Relaxed crystal structures

PaSb (R-3m), relaxed in r2SCAN:
{"group": "R-3m", "cell": {"a": 4.236, "c": 11.637}, "sites": [["Pa", "3a", 0, 0, 0], ["Sb", "3b", 0, 0, 0.5]]}

PaSb (Fm-3m), relaxed in PBEsol:
{"group": "Fm-3m", "cell": {"a": 6.09}, "sites": [["Pa", "4a", 0, 0, 0], ["Sb", "4b", 0.5, 0.5, 0.5]]}
